Relaxed crystal structures

TiN (P63/mmc), no spin, relaxed in r2SCAN:
{"group": "P6_3/mmc", "cell": {"a": 2.982, "c": 19.84}, "sites": [["Ti", "4e", 0, 0, 0.1832], ["Ti", "4f", "1/3", "2/3", 0.0632], ["N", "2c", "1/3", "2/3", 0.25], ["N", "2a", 0, 0, 0], ["N", "4f", "1/3", "2/3", 0.6234]]}

LiTi4N5 (C2/m), relaxed in r2SCAN:
{"group": "C2/m", "cell": {"a": 9.901, "b": 2.976, "c": 7.311, "beta": 120.1}, "sites": [["Li", "2a", 0, 0, 0], ["Ti", "4i", 0.211, 0, 0.8083], ["Ti", "4i", 0.4078, 0, 0.6121], ["N", "2c", 0, 0, 0.5], ["N", "4i", 0.2004, 0, 0.3046], ["N", "4i", 0.392, 0, 0.1057]]}

Ti6AuSn (Pm-3), relaxed in r2SCAN:
{"group": "Pm-3", "cell": {"a": 5.153}, "sites": [["Ti", "6f", 0.2431, 0, 0.5], ["Au", "1a", 0, 0, 0], ["Sn", "1b", 0.5, 0.5, 0.5]]}

TiAuGa2 (P4/mmm), relaxed in r2SCAN:
{"group": "P4/mmm", "cell": {"a": 4.067, "c": 3.842}, "sites": [["Ti", "1a", 0, 0, 0], ["Au", "1c", 0.5, 0.5, 0], ["Ga", "2e", 0, 0.5, 0.5]]}

Ti12SnSb3 (Pmmm), relaxed in r2SCAN:
{"group": "Pmmm", "cell": {"a": 5.235, "b": 5.243, "c": 10.47}, "sites": [["Ti", "2m", 0, 0.2518, 0], ["Ti", "2n", 0, 0.2496, 0.5], ["Ti", "2s", 0.5, 0, 0.1252], ["Ti", "2s", 0.5, 0, 0.3753], ["Ti", "4x", 0.2513, 0.5, 0.2509], ["Sn", "1f", 0.5, 0.5, 0], ["Sb", "1h", 0.5, 0.5, 0.5], ["Sb", "2q", 0, 0, 0.2501]]}

LiTi4N5 (I4/m), relaxed in r2SCAN:
{"group": "I4/m", "cell": {"a": 6.645, "c": 4.182}, "sites": [["Li", "2a", 0, 0, 0], ["Ti", "8h", 0.2049, 0.3959, 0], ["N", "2b", 0, 0, 0.5], ["N", "8h", 0.3068, 0.1015, 0]]}
